Relaxed point defects in AgAlZn2Te4 (I-42m)

Each is one defect in a periodic cell, named by the atoms that it adds and removes. Nearby atoms may have rearranged, and its site needn't be the most stable one. Unless it was free, the lattice is the bulk crystal's, which may come from another functional.

Ag in place of one Zn atom (Ag7Al6Te24Zn11, charge -1), relaxed in r2SCAN:
48
Lattice="3.1188 -9.3563 -6.0944 3.1188 9.3563 -6.0944 9.3563 -3.1188 6.0944" pbc="T T T"
Zn 6.239 -3.132 -9.141
Ag 6.231 3.101 -9.134
Te 7.724 -1.493 -7.662
Te 4.746 -4.748 -7.647
Te 4.66 1.429 -7.588
Al 6.255 -6.277 -6.105
Ag 9.347 -3.107 -6.093
Al 6.192 -0.025 -6.096
Te 4.792 -7.799 -4.614
Te 7.736 1.479 -4.558
Te 7.724 -4.731 -4.545
Te 13.966 -4.745 -4.534
Te 4.746 -1.533 -4.509
Te 10.979 -1.497 -4.541
Te 4.753 4.75 -4.548
Zn 6.226 -9.349 -3.083
Zn 9.322 -6.243 -3.062
Zn 9.371 0.009 -3.061
Zn 6.26 3.118 -3.083
Zn 6.245 -3.12 -2.99
Zn 12.463 -3.131 -3.023
Zn 3.124 -0.018 -3.046
Zn 9.352 6.248 -3.037
Te 7.824 -7.855 -1.582
Te 10.816 -4.626 -1.574
Te 1.635 -1.643 -1.569
Te 7.887 -1.594 -1.554
Te 4.652 1.623 -1.596
Te 10.858 1.633 -1.56
Te 7.854 4.616 -1.556
Te 10.835 -10.842 -1.541
Te 4.684 -4.576 -1.496
Al 9.33 -9.312 -0.004
Ag 6.269 -6.228 0.037
Ag 12.469 -6.219 -0.014
Al 3.168 -3.112 -0.005
Al 9.356 -3.115 0.005
Ag 6.239 0.005 0.006
Ag 12.455 0.003 0.029
Al 9.357 3.117 -0.001
Ag 12.474 6.212 -0.025
Te 10.795 -7.801 1.498
Te 7.861 -4.586 1.587
Te 4.632 -1.61 1.579
Te 10.841 -1.625 1.584
Te 7.86 1.625 1.565
Zn 9.367 -6.241 3.016
Zn 9.346 -0.005 3.069

Ag in place of one Al atom (Ag7Al5Te24Zn12, charge -2), loosely relaxed in r2SCAN:
48
Lattice="3.1188 -9.3563 -6.0944 3.1188 9.3563 -6.0944 9.3563 -3.1188 6.0944" pbc="T T T"
Zn 6.333 -3.128 -9.174
Zn 9.342 -0.092 -9.178
Zn 6.131 3.096 -9.174
Te 7.781 -1.547 -7.751
Te 4.754 -4.719 -7.668
Te 4.668 1.544 -7.743
Al 6.234 -6.236 -6.1
Ag 3.125 -3.092 -6.095
Ag 9.3 -3.115 -6.124
Ag 6.232 0.004 -6.089
Al 12.42 0.014 -6.11
Ag 3.139 3.084 -6.106
Al 6.244 6.178 -6.094
Ag 15.555 -3.103 -6.044
Ag 9.38 3.105 -6.034
Te 10.902 -1.465 -4.576
Te 4.744 -7.72 -4.537
Te 7.707 -4.725 -4.523
Te 13.953 -4.742 -4.493
Te 4.675 -1.562 -4.452
Te 7.799 1.548 -4.453
Te 4.783 4.667 -4.537
Zn 9.344 -6.223 -3.05
Zn 12.453 -3.012 -3.078
Zn 6.137 -3.123 -3.015
Zn 3.128 -0.101 -3.013
Zn 9.354 0.084 -3.035
Zn 6.348 3.103 -3.02
Zn 12.478 3.107 -3.036
Te 10.843 -10.837 -1.556
Te 7.829 -7.861 -1.603
Te 10.859 -4.593 -1.585
Te 7.885 -1.638 -1.579
Te 4.608 1.635 -1.57
Te 4.588 -4.701 -1.547
Te 1.58 -1.646 -1.486
Te 10.884 1.636 -1.506
Te 7.89 4.657 -1.51
Al 9.38 -3.101 -0.002
Ag 6.275 0.019 -0.047
Al 9.381 3.143 0.013
Te 10.812 -7.828 1.499
Te 4.664 -1.643 1.494
Te 7.893 -4.599 1.566
Te 10.877 -1.635 1.59
Te 7.867 1.628 1.558
Zn 6.244 -3.122 3.042
Zn 9.378 0 3.053

Ag in place of one Al atom (Ag7Al5Te24Zn12, charge -1, atomic moments summing to 0.7 μB), loosely relaxed in r2SCAN:
48
Lattice="3.1188 -9.3563 -6.0944 3.1188 9.3563 -6.0944 9.3563 -3.1188 6.0944" pbc="T T T"
Zn 6.303 -3.142 -9.182
Zn 6.186 3.118 -9.182
Te 7.755 -1.503 -7.783
Te 4.705 1.509 -7.778
Te 4.748 -4.716 -7.667
Al 6.24 -6.226 -6.105
Ag 9.285 -3.088 -6.138
Ag 15.558 -3.099 -6.058
Ag 6.238 0.007 -6.063
Al 12.432 0.011 -6.112
Ag 3.162 3.058 -6.114
Al 6.241 6.193 -6.092
Ag 9.384 3.111 -6.048
Te 4.748 -7.719 -4.552
Te 10.901 -1.462 -4.57
Te 7.712 -4.713 -4.529
Te 13.962 -4.741 -4.509
Te 4.662 -1.565 -4.453
Te 4.782 4.669 -4.536
Te 7.814 1.564 -4.445
Zn 6.249 -9.406 -3.105
Zn 9.345 -6.223 -3.055
Zn 12.432 -3.06 -3.094
Zn 6.146 -3.123 -3.013
Zn 3.124 -0.09 -3
Zn 9.341 0.061 -3.009
Zn 6.317 3.092 -3
Zn 12.479 3.111 -3.032
Te 10.848 -10.838 -1.558
Te 7.835 -7.852 -1.595
Te 10.852 -4.603 -1.577
Te 7.875 -1.647 -1.568
Te 4.606 1.626 -1.558
Te 4.598 -4.685 -1.537
Te 1.58 -1.641 -1.49
Te 10.889 1.622 -1.503
Te 7.878 4.66 -1.516
Ag 12.468 -6.222 0.004
Al 9.375 -3.106 0.01
Ag 6.269 0.01 -0.043
Al 9.368 3.132 0.026
Te 10.816 -7.84 1.519
Te 4.659 -1.641 1.506
Te 7.885 -4.606 1.573
Te 10.882 -1.637 1.587
Te 7.858 1.62 1.56
Zn 6.248 -3.116 3.041
Zn 9.378 0.002 3.051

Zn in place of one Te atom (Ag6Al6Te23Zn13, charge +2), relaxed in r2SCAN:
48
Lattice="3.1188 -9.3563 -6.0944 3.1188 9.3563 -6.0944 9.3563 -3.1188 6.0944" pbc="T T T"
Zn 6.278 -3.131 -9.202
Zn 9.719 -0.427 -8.686
Zn 5.802 3.466 -8.693
Te 4.76 -4.663 -7.687
Te 7.684 -1.531 -7.614
Te 4.713 1.421 -7.629
Al 6.287 -6.208 -6.24
Ag 3.158 -3.07 -6.104
Ag 3.143 3.125 -6.094
Ag 9.291 -3.18 -6.038
Al 6.274 0.03 -6.025
Al 12.463 0.015 -5.984
Ag 9.371 3.144 -6.046
Al 6.271 6.262 -6.009
Zn 4.552 -7.964 -5.837
Te 7.65 -4.834 -4.493
Te 13.934 -4.753 -4.469
Te 4.756 -1.491 -4.528
Te 10.942 -1.518 -4.513
Te 7.788 1.516 -4.513
Te 4.769 4.734 -4.536
Zn 9.372 -6.264 -3.064
Zn 6.238 -3.1 -3.057
Zn 3.189 0.07 -3.093
Zn 6.328 3.167 -3.064
Zn 12.395 -3.137 -3.036
Zn 9.367 0.006 -3.009
Zn 12.455 3.176 -3.006
Zn 9.411 6.219 -3.01
Te 7.858 -1.628 -1.559
Te 4.71 1.649 -1.619
Te 10.874 -10.728 -1.549
Te 7.882 -7.835 -1.488
Te 4.633 -4.587 -1.506
Te 10.825 -4.643 -1.547
Te 1.721 -1.566 -1.536
Te 10.878 1.637 -1.54
Te 7.879 4.657 -1.521
Ag 12.11 5.918 -0.32
Al 9.366 -3.101 0.004
Ag 6.283 0.036 -0.032
Al 9.354 3.111 0.005
Te 10.867 -7.771 1.574
Te 7.878 -4.592 1.579
Te 4.712 -1.592 1.571
Te 10.869 -1.6 1.561
Te 7.861 1.62 1.555
Zn 9.429 0.068 3.008

Zn in place of one Te atom (Ag6Al6Te23Zn13, charge -2), relaxed in r2SCAN:
48
Lattice="3.1188 -9.3563 -6.0944 3.1188 9.3563 -6.0944 9.3563 -3.1188 6.0944" pbc="T T T"
Ag 6.227 0.044 -12.115
Zn 6.188 2.741 -9.536
Zn 6.271 -3.066 -9.138
Te 4.78 -4.675 -7.722
Te 7.749 -1.555 -7.579
Te 4.683 1.485 -7.559
Al 6.08 -6.407 -6.13
Ag 3.116 -3.161 -6.091
Al 6.219 -0.05 -6.096
Ag 9.37 -3.161 -6.005
Ag 3.109 3.163 -6.02
Zn 4.828 -7.701 -4.572
Te 7.691 -4.813 -4.573
Te 7.783 1.492 -4.597
Te 13.948 -4.684 -4.497
Te 4.749 -1.538 -4.506
Te 11.006 -1.473 -4.516
Te 4.799 4.793 -4.544
Zn 5.94 -9.386 -3.378
Zn 9.361 0.012 -3.054
Zn 6.322 3.134 -3.109
Zn 9.251 -6.255 -3.016
Zn 6.24 -3.232 -3.035
Zn 3.211 0.032 -3.029
Zn 12.442 -3.095 -2.947
Te 4.535 -4.721 -1.674
Te 7.777 -7.957 -1.649
Te 7.861 -1.636 -1.574
Te 4.713 1.691 -1.636
Te 7.902 4.654 -1.552
Te 10.91 -10.747 -1.473
Te 10.814 -4.645 -1.539
Te 10.863 1.663 -1.535
Te 1.711 -1.523 -1.447
Ag 6.288 -6.199 -0.088
Al 9.323 -9.22 0.026
Al 3.272 -3.152 -0.015
Al 9.366 -3.099 0.015
Ag 6.21 -0.002 -0.024
Al 9.355 3.147 0.028
Te 10.796 -7.783 1.634
Te 7.87 -4.6 1.572
Te 4.705 -1.677 1.592
Te 10.842 -1.613 1.607
Te 7.828 1.651 1.554
Zn 9.398 -6.128 3.121
Zn 6.333 -3.073 3.105
Zn 9.366 0.088 3.056

Zn in place of one Te atom (Ag6Al6Te23Zn13, charge -4), loosely relaxed in r2SCAN:
48
Lattice="3.1188 -9.3563 -6.0944 3.1188 9.3563 -6.0944 9.3563 -3.1188 6.0944" pbc="T T T"
Zn 6.207 -3.079 -9.106
Te 4.802 1.505 -7.652
Te 4.793 -4.732 -7.649
Te 7.758 -1.521 -7.628
Ag 3.135 -3.174 -6.077
Al 6.214 -0.068 -6.126
Ag 3.172 3.103 -6.092
Ag 9.353 -3.129 -6.015
Al 5.904 -6.539 -5.778
Zn 4.494 -8.062 -4.707
Te 13.917 -4.73 -4.568
Te 7.774 1.47 -4.6
Te 4.757 4.799 -4.55
Te 7.73 -4.775 -4.538
Te 4.755 -1.524 -4.49
Te 11.04 -1.48 -4.524
Zn 3.602 -6.36 -3.459
Zn 6.04 -9.017 -3.311
Zn 9.397 0.018 -3.065
Zn 6.252 3.088 -3.098
Zn 9.28 -6.236 -3.012
Zn 6.292 -3.19 -3.029
Zn 12.523 -3.093 -2.982
Zn 3.208 0.049 -2.976
Te 10.825 -10.852 -1.585
Te 1.622 -1.593 -1.576
Te 7.889 -1.598 -1.551
Te 4.629 1.745 -1.568
Te 7.863 4.627 -1.574
Te 7.869 -7.903 -1.539
Te 4.613 -4.59 -1.549
Te 10.859 -4.62 -1.532
Te 10.849 1.657 -1.528
Ag 6.135 0 -0.065
Al 9.432 -9.273 0.023
Ag 6.287 -6.201 -0.041
Al 3.183 -3.058 -0.008
Al 9.393 -3.092 0.013
Al 9.284 3.109 0.048
Ag 12.411 6.218 -0.038
Te 10.876 -7.851 1.649
Te 7.884 -4.586 1.555
Te 4.601 -1.591 1.602
Te 10.855 -1.597 1.603
Te 7.779 1.583 1.568
Zn 9.406 -6.223 3.028
Zn 6.218 -3.066 2.993
Zn 9.356 0.074 3.128

Zn in place of one Te atom (Ag6Al6Te23Zn13, charge -1, atomic moments summing to 0.5 μB), relaxed in r2SCAN:
48
Lattice="3.1188 -9.3563 -6.0944 3.1188 9.3563 -6.0944 9.3563 -3.1188 6.0944" pbc="T T T"
Zn 6.216 2.665 -9.301
Zn 6.254 -3.094 -9.161
Zn 9.114 0.061 -9.214
Te 4.787 -4.7 -7.708
Te 7.718 -1.539 -7.6
Te 4.637 1.458 -7.523
Al 6.162 -6.432 -6.198
Al 6.21 -0.045 -6.063
Ag 9.369 -3.142 -6.035
Ag 3.079 3.196 -6.016
Zn 4.842 -7.658 -4.593
Te 7.686 -4.814 -4.602
Te 7.793 1.49 -4.599
Te 13.971 -4.687 -4.515
Te 4.737 -1.555 -4.508
Te 10.995 -1.491 -4.512
Te 4.797 4.788 -4.549
Zn 9.294 -6.238 -3.076
Zn 3.187 0.03 -3.054
Zn 6.339 3.143 -3.123
Zn 6.241 -3.228 -3.045
Zn 12.444 -3.133 -2.975
Zn 9.354 -0.002 -3.045
Te 4.534 -4.7 -1.653
Te 4.746 1.653 -1.68
Te 7.817 -7.89 -1.614
Te 7.851 -1.648 -1.575
Te 10.861 1.664 -1.561
Te 7.893 4.666 -1.568
Te 10.887 -10.745 -1.508
Te 10.82 -4.663 -1.542
Te 1.686 -1.523 -1.473
Ag 6.268 -6.171 -0.07
Ag 12.44 -12.416 0.018
Al 9.331 -9.262 0.041
Ag 12.467 -6.299 0.004
Al 3.227 -3.122 -0.016
Al 9.361 -3.112 0.004
Ag 6.227 -0.005 -0.015
Al 9.366 3.16 -0.002
Te 7.852 1.653 1.528
Te 10.87 -7.877 1.646
Te 7.863 -4.594 1.58
Te 4.618 -1.581 1.598
Te 10.833 -1.611 1.591
Zn 9.371 0.089 3.048
Zn 9.415 -6.171 3.085
Zn 6.284 -3.047 3.076

Zn in place of one Te atom (Ag6Al6Te23Zn13, charge -3, atomic moments summing to 0.4 μB), loosely relaxed in r2SCAN:
48
Lattice="3.1188 -9.3563 -6.0944 3.1188 9.3563 -6.0944 9.3563 -3.1188 6.0944" pbc="T T T"
Ag 6.385 0.328 -11.413
Zn 6.059 2.48 -9.728
Zn 8.869 -0.117 -9.627
Zn 6.213 -3.103 -9.176
Te 4.778 -4.702 -7.704
Te 7.687 -1.568 -7.613
Te 4.648 1.448 -7.581
Ag 3.149 -3.164 -6.055
Ag 9.501 -3.033 -6.115
Al 6.189 -0.059 -6.095
Al 6.247 -6.216 -6.048
Te 7.874 -4.643 -4.583
Te 7.775 1.487 -4.628
Te 4.784 4.794 -4.589
Zn 5.063 -7.47 -4.496
Te 13.901 -4.728 -4.544
Te 4.728 -1.507 -4.454
Te 11.057 -1.431 -4.523
Zn 9.366 0.012 -3.077
Zn 6.289 3.13 -3.144
Zn 9.227 -6.288 -3.008
Zn 6.239 -3.24 -3.027
Zn 12.416 -3.16 -2.975
Zn 3.124 0.012 -2.937
Te 4.51 -4.75 -1.752
Te 7.756 -8.011 -1.698
Te 7.865 -1.622 -1.57
Te 4.698 1.714 -1.617
Te 10.847 1.667 -1.561
Te 7.906 4.624 -1.601
Te 10.807 -4.675 -1.523
Te 10.955 -10.891 -1.418
Te 1.577 -1.46 -1.355
Ag 6.283 -6.204 -0.165
Al 3.261 -3.136 -0.108
Al 9.383 -9.208 -0.047
Al 9.357 -3.112 0.012
Ag 6.186 -0.005 -0.012
Ag 12.448 0.048 0.045
Al 9.304 3.096 0.02
Te 7.863 -4.634 1.532
Te 10.826 -7.808 1.634
Te 4.668 -1.697 1.57
Te 10.845 -1.622 1.595
Te 7.82 1.593 1.594
Zn 9.449 -6.11 3.119
Zn 6.353 -3.055 3.064
Zn 9.339 -0.011 3.121

Zn in place of one Ag atom (Ag5Al6Te24Zn13, charge +1), relaxed in r2SCAN:
48
Lattice="3.1188 -9.3563 -6.0944 3.1188 9.3563 -6.0944 9.3563 -3.1188 6.0944" pbc="T T T"
Zn 6.275 -3.1 -9.155
Zn 6.19 3.113 -9.153
Zn 9.354 -0.036 -9.134
Te 4.742 -4.701 -7.67
Te 7.729 -1.495 -7.637
Te 4.731 1.502 -7.647
Al 6.225 -6.234 -6.139
Ag 9.323 -3.146 -6.074
Al 6.217 -0.001 -6.078
Al 12.465 -0.009 -6.068
Ag 3.119 3.129 -6.088
Al 6.237 6.24 -6.062
Te 4.683 -7.787 -4.593
Te 14.028 -4.675 -4.594
Te 7.696 -4.775 -4.522
Te 4.716 -1.5 -4.513
Te 10.956 -1.51 -4.543
Te 7.735 1.502 -4.546
Te 4.742 4.731 -4.526
Zn 9.358 -6.245 -3.051
Zn 12.474 -3.087 -3.05
Zn 3.11 0.026 -3.05
Zn 9.338 -0.006 -3.056
Zn 12.437 3.124 -3.059
Zn 9.363 6.199 -3.051
Zn 6.23 -3.122 -3.038
Zn 6.246 3.1 -3.042
Te 7.868 -7.884 -1.575
Te 4.577 -4.611 -1.576
Te 10.87 -4.62 -1.587
Te 7.851 -1.621 -1.56
Te 4.62 1.611 -1.552
Te 10.856 1.609 -1.572
Te 7.849 4.622 -1.552
Te 10.916 -10.9 -1.513
Te 1.557 -1.56 -1.498
Zn 12.469 -12.462 0.006
Ag 6.23 -6.238 -0.024
Ag 12.472 -6.224 0.003
Al 9.367 -3.119 -0.026
Ag 6.268 0.018 0.019
Al 9.372 3.121 -0.036
Te 7.859 -4.616 1.531
Te 10.854 -1.618 1.546
Te 10.843 -7.836 1.556
Te 4.642 -1.615 1.569
Te 7.898 1.641 1.57
Zn 9.402 0.01 3.039

Al in place of one Te atom (Ag6Al7Te23Zn12, charge +1), relaxed in r2SCAN:
48
Lattice="3.1188 -9.3563 -6.0944 3.1188 9.3563 -6.0944 9.3563 -3.1188 6.0944" pbc="T T T"
Zn 6.266 -3.119 -9.197
Zn 6.094 2.839 -9.148
Zn 9.701 -0.446 -8.722
Te 4.769 -4.673 -7.698
Te 7.663 -1.506 -7.613
Te 4.613 1.464 -7.503
Al 6.209 -6.375 -6.262
Al 6.294 6.187 -6.08
Ag 9.301 -3.134 -6.035
Al 6.203 0.016 -6.013
Al 12.456 0.072 -5.969
Al 4.264 -7.442 -4.963
Te 7.638 -4.846 -4.587
Te 13.95 -4.717 -4.482
Te 4.734 -1.561 -4.525
Te 10.968 -1.518 -4.495
Te 7.775 1.499 -4.533
Te 4.782 4.748 -4.52
Zn 9.321 -6.237 -3.111
Zn 3.175 0.014 -3.087
Zn 6.323 3.149 -3.061
Zn 6.216 -3.211 -3.049
Zn 12.432 -3.138 -2.963
Zn 9.347 -0.015 -3.023
Zn 12.494 3.19 -2.936
Te 4.716 1.61 -1.658
Te 4.539 -4.71 -1.625
Te 10.799 -4.669 -1.551
Te 7.837 -1.672 -1.581
Te 10.909 -10.701 -1.488
Te 7.853 -7.838 -1.521
Te 1.71 -1.534 -1.46
Te 10.846 1.644 -1.538
Te 7.872 4.676 -1.527
Ag 12.325 6.166 -0.089
Ag 12.442 -6.265 -0.003
Ag 6.212 -6.17 0.015
Al 9.342 -3.124 0.004
Ag 6.283 0.015 -0.044
Al 9.351 3.141 0.006
Ag 12.41 0.073 0.099
Te 4.711 -1.634 1.549
Te 7.851 1.632 1.542
Te 7.876 -4.622 1.601
Te 10.83 -1.638 1.586
Te 10.852 -7.816 1.67
Zn 9.423 0.091 3.005
Zn 6.326 -3.123 3.116

Al in place of one Te atom (Ag6Al7Te23Zn12, charge +3), relaxed in r2SCAN:
48
Lattice="3.1188 -9.3563 -6.0944 3.1188 9.3563 -6.0944 9.3563 -3.1188 6.0944" pbc="T T T"
Al 6.877 0.581 -9.76
Zn 6.2 -3.229 -9.258
Zn 9.686 -0.339 -8.835
Zn 5.83 3.568 -8.777
Te 4.79 1.386 -7.775
Te 4.693 -4.727 -7.685
Te 7.652 -1.52 -7.686
Al 6.629 -5.886 -6.5
Ag 3.162 3.156 -6.174
Ag 9.342 -3.21 -6.084
Ag 3.159 -3.043 -6.12
Ag 15.564 -3.132 -6.044
Al 6.26 0.025 -6.008
Te 10.949 -1.492 -4.605
Te 7.81 1.528 -4.581
Te 4.785 4.723 -4.589
Te 7.69 -4.764 -4.475
Te 13.928 -4.772 -4.536
Te 4.713 -1.457 -4.535
Zn 9.429 -6.281 -3.105
Zn 12.311 -3.186 -3.138
Zn 6.211 -3.023 -3.063
Zn 9.374 0.005 -3.076
Zn 3.079 0.057 -3.096
Zn 6.334 3.134 -3.11
Te 7.886 -7.82 -1.563
Te 10.823 -4.643 -1.568
Te 7.872 -1.592 -1.597
Te 4.709 1.598 -1.635
Te 10.909 1.633 -1.644
Te 7.889 4.656 -1.605
Te 10.939 -10.812 -1.526
Te 4.656 -4.565 -1.532
Te 1.646 -1.526 -1.521
Al 9.366 3.086 -0.117
Al 9.38 -9.345 0.002
Ag 6.292 -6.194 -0.004
Al 3.138 -3.055 0.017
Al 9.356 -3.091 -0.043
Ag 6.324 0.038 -0.009
Te 10.842 -7.748 1.503
Te 7.874 -4.56 1.535
Te 4.709 -1.592 1.528
Te 10.91 -1.591 1.456
Te 7.929 1.631 1.529
Zn 9.359 -6.117 3.041
Zn 9.399 -0.054 2.956
Zn 6.327 -3.088 3.062

Al in place of one Te atom (Ag6Al7Te23Zn12, charge +5), relaxed in r2SCAN:
48
Lattice="3.1188 -9.3563 -6.0944 3.1188 9.3563 -6.0944 9.3563 -3.1188 6.0944" pbc="T T T"
Al 6.105 -0.138 -9.465
Zn 6.197 -3.45 -9.257
Zn 9.902 -0.364 -8.726
Zn 5.839 3.714 -8.731
Te 7.652 -1.47 -7.782
Te 4.775 1.427 -7.811
Te 4.69 -4.766 -7.608
Al 6.698 -5.864 -6.478
Ag 3.194 -3.016 -6.093
Ag 9.409 -3.335 -6.035
Ag 15.352 -3.338 -6.008
Al 6.256 0.039 -5.971
Te 10.92 -1.46 -4.696
Te 7.834 1.545 -4.622
Te 4.821 4.709 -4.645
Te 4.723 -1.439 -4.506
Te 13.745 -4.94 -4.45
Te 7.68 -4.719 -4.432
Zn 6.312 3.093 -3.163
Zn 9.428 -6.234 -3.112
Zn 12.103 -3.113 -3.105
Zn 9.361 -0.009 -3.128
Zn 6.22 -2.969 -3.01
Zn 3.113 0.081 -3.043
Te 10.919 1.625 -1.729
Te 7.867 4.656 -1.691
Te 7.905 -1.549 -1.584
Te 4.753 1.612 -1.61
Te 10.975 -10.821 -1.481
Te 7.943 -7.754 -1.514
Te 10.818 -4.653 -1.519
Te 4.686 -4.508 -1.486
Te 1.646 -1.48 -1.462
Al 9.233 2.951 -0.3
Al 9.439 -9.299 0.013
Ag 6.31 -6.151 0.014
Al 9.357 -3.063 -0.028
Al 3.173 -2.995 0.041
Ag 6.385 0.083 0.015
Ag 12.41 0.127 -0.023
Te 10.854 -7.688 1.528
Te 7.891 -4.534 1.548
Te 4.777 -1.56 1.541
Te 10.953 -1.608 1.469
Te 7.989 1.658 1.588
Zn 9.383 -6.053 3.044
Zn 9.464 -0.094 2.984
Zn 6.371 -3.065 3.054

Al in place of one Te atom (Ag6Al7Te23Zn12, charge -3), relaxed in r2SCAN:
48
Lattice="3.1188 -9.3563 -6.0944 3.1188 9.3563 -6.0944 9.3563 -3.1188 6.0944" pbc="T T T"
Zn 6.212 -3.081 -9.109
Te 4.763 -4.728 -7.662
Te 7.744 -1.523 -7.618
Te 4.741 1.502 -7.592
Ag 3.143 -9.323 -6.057
Ag 3.11 -3.166 -6.075
Al 6.211 -0.06 -6.101
Ag 9.364 -3.125 -6.034
Ag 3.115 3.12 -6.049
Al 6.028 -6.425 -5.919
Al 4.562 -7.93 -4.627
Te 13.933 -4.737 -4.561
Te 7.742 1.473 -4.556
Te 7.723 -4.753 -4.536
Te 4.736 -1.528 -4.486
Te 11.022 -1.49 -4.513
Te 4.748 4.778 -4.527
Zn 3.38 -6.389 -3.258
Zn 6.081 -9.134 -3.248
Zn 6.238 3.098 -3.057
Zn 9.266 -6.24 -3.008
Zn 6.253 -3.186 -3.004
Zn 12.52 -3.107 -2.985
Zn 3.152 0.005 -2.982
Zn 9.372 -0.005 -3.049
Te 10.839 -10.873 -1.558
Te 1.598 -1.622 -1.552
Te 4.622 1.678 -1.566
Te 7.862 4.617 -1.56
Te 7.859 -7.91 -1.527
Te 4.591 -4.614 -1.533
Te 10.848 -4.624 -1.544
Te 7.87 -1.616 -1.54
Te 10.835 1.637 -1.531
Al 9.413 -9.308 0.027
Ag 6.256 -6.232 -0.018
Al 3.158 -3.081 0.008
Al 9.373 -3.113 0.019
Ag 6.16 -0.023 -0.018
Al 9.296 3.099 0.05
Te 10.861 -7.865 1.643
Te 7.866 -4.613 1.564
Te 4.601 -1.624 1.615
Te 10.836 -1.618 1.61
Te 7.785 1.589 1.58
Zn 9.379 -6.239 3.038
Zn 6.235 -3.091 3.021
Zn 9.337 0.038 3.107

Al in place of one Te atom (Ag6Al7Te23Zn12, charge +2, atomic moments summing to 0.5 μB), relaxed in r2SCAN:
48
Lattice="3.1188 -9.3563 -6.0944 3.1188 9.3563 -6.0944 9.3563 -3.1188 6.0944" pbc="T T T"
Zn 6.289 -3.113 -9.212
Zn 6.035 3.102 -9.014
Zn 9.733 -0.475 -8.702
Te 4.741 -4.669 -7.722
Te 7.678 -1.527 -7.609
Te 4.674 1.443 -7.572
Al 6.216 -6.251 -6.249
Ag 9.3 -3.166 -6.04
Al 6.231 0.006 -6.011
Al 12.442 0.045 -5.984
Ag 3.095 3.14 -6.045
Ag 9.332 3.138 -6.045
Al 6.285 6.182 -6.037
Al 3.975 -7.294 -5.122
Te 7.64 -4.848 -4.533
Te 13.962 -4.722 -4.483
Te 4.73 -1.535 -4.516
Te 10.959 -1.528 -4.508
Te 7.758 1.493 -4.498
Te 4.771 4.706 -4.513
Zn 9.362 -6.27 -3.095
Zn 3.147 0.014 -3.08
Zn 6.231 -3.152 -3.045
Zn 12.419 -3.138 -2.994
Zn 9.353 -0.023 -3.023
Zn 6.291 3.119 -3.016
Zn 9.45 6.176 -2.986
Zn 12.485 3.189 -2.927
Te 4.594 -4.68 -1.585
Te 10.814 -4.663 -1.563
Te 7.849 -1.659 -1.567
Te 4.647 1.591 -1.586
Te 10.929 -10.707 -1.489
Te 7.859 -7.844 -1.513
Te 1.712 -1.573 -1.466
Te 10.867 1.619 -1.546
Te 7.875 4.647 -1.517
Ag 12.331 6.137 -0.104
Ag 12.478 -6.231 -0.016
Al 9.351 -3.134 -0.007
Ag 6.282 0.006 -0.033
Al 9.373 3.119 -0.001
Te 7.866 1.618 1.533
Te 10.862 -7.794 1.604
Te 7.896 -4.645 1.587
Te 4.738 -1.659 1.569
Te 10.85 -1.646 1.557
Zn 9.425 0.058 2.968

Al in place of one Te atom (Ag6Al7Te23Zn12, charge +4, atomic moments summing to 0.5 μB), relaxed in r2SCAN:
48
Lattice="3.1188 -9.3563 -6.0944 3.1188 9.3563 -6.0944 9.3563 -3.1188 6.0944" pbc="T T T"
Al 6.418 0.185 -9.605
Zn 6.189 -3.34 -9.257
Zn 9.83 -0.417 -8.722
Zn 5.822 3.63 -8.733
Te 4.765 1.401 -7.768
Te 7.621 -1.478 -7.74
Te 4.686 -4.748 -7.647
Al 6.663 -5.871 -6.49
Ag 9.354 -3.262 -6.064
Ag 3.174 -3.036 -6.096
Ag 15.484 -3.206 -6.029
Al 6.246 0.032 -5.963
Te 10.928 -1.48 -4.64
Te 7.82 1.536 -4.584
Te 4.8 4.714 -4.609
Te 13.847 -4.841 -4.471
Te 4.707 -1.453 -4.5
Te 7.684 -4.745 -4.448
Zn 9.43 -6.27 -3.1
Zn 12.207 -3.161 -3.114
Zn 9.369 -0.003 -3.082
Zn 6.32 3.116 -3.122
Zn 6.218 -2.999 -3.025
Zn 3.089 0.066 -3.046
Te 10.906 1.643 -1.682
Te 7.883 -1.573 -1.581
Te 4.729 1.605 -1.617
Te 7.869 4.66 -1.637
Te 10.948 -10.822 -1.513
Te 7.911 -7.801 -1.53
Te 10.815 -4.655 -1.535
Te 4.668 -4.546 -1.506
Te 1.637 -1.521 -1.493
Al 9.311 3.045 -0.187
Al 9.41 -9.332 0.015
Ag 6.298 -6.18 0.008
Al 9.35 -3.081 -0.03
Al 3.151 -3.036 0.029
Ag 6.345 0.058 0.007
Ag 12.438 0.093 -0.034
Te 10.854 -7.735 1.522
Te 7.878 -4.555 1.543
Te 4.741 -1.588 1.534
Te 10.929 -1.611 1.473
Te 7.951 1.64 1.553
Zn 9.374 -6.096 3.028
Zn 9.423 -0.072 2.963
Zn 6.34 -3.09 3.058

Al in place of one Te atom (Ag6Al7Te23Zn12, charge -2, atomic moments summing to 0.4 μB), relaxed in r2SCAN:
48
Lattice="3.1188 -9.3563 -6.0944 3.1188 9.3563 -6.0944 9.3563 -3.1188 6.0944" pbc="T T T"
Zn 6.252 -3.071 -9.14
Te 4.779 -4.694 -7.699
Te 7.755 -1.534 -7.609
Te 4.704 1.499 -7.589
Al 6.105 -6.375 -6.072
Ag 3.125 -3.149 -6.092
Al 6.23 -0.034 -6.108
Ag 3.148 -9.301 -6.023
Ag 9.38 -3.133 -6.027
Ag 3.114 3.152 -6.037
Al 4.701 -7.801 -4.594
Te 7.719 -4.777 -4.564
Te 7.772 1.494 -4.582
Te 13.953 -4.706 -4.533
Te 4.755 -1.522 -4.514
Te 11.015 -1.474 -4.516
Te 4.78 4.787 -4.541
Zn 6.033 -9.309 -3.291
Zn 3.158 -6.478 -3.315
Zn 9.365 0.008 -3.052
Zn 6.287 3.121 -3.094
Zn 9.271 -6.253 -3.022
Zn 6.239 -3.205 -3.033
Zn 12.475 -3.11 -2.983
Zn 3.178 0.021 -3.036
Te 7.811 -7.931 -1.605
Te 4.557 -4.673 -1.623
Te 7.862 -1.627 -1.568
Te 4.675 1.675 -1.616
Te 7.886 4.637 -1.56
Te 10.877 -10.81 -1.521
Te 10.831 -4.635 -1.55
Te 1.667 -1.569 -1.508
Te 10.858 1.653 -1.54
Ag 6.275 -6.201 -0.068
Al 9.359 -9.266 0.011
Al 3.219 -3.12 -0.015
Al 9.368 -3.105 0.007
Ag 6.202 -0.001 -0.02
Al 9.34 3.129 0.028
Te 10.827 -7.813 1.612
Te 7.875 -4.61 1.562
Te 4.666 -1.65 1.589
Te 10.839 -1.61 1.594
Te 7.826 1.628 1.565
Zn 9.399 -6.179 3.085
Zn 6.292 -3.092 3.059
Zn 9.36 0.059 3.078
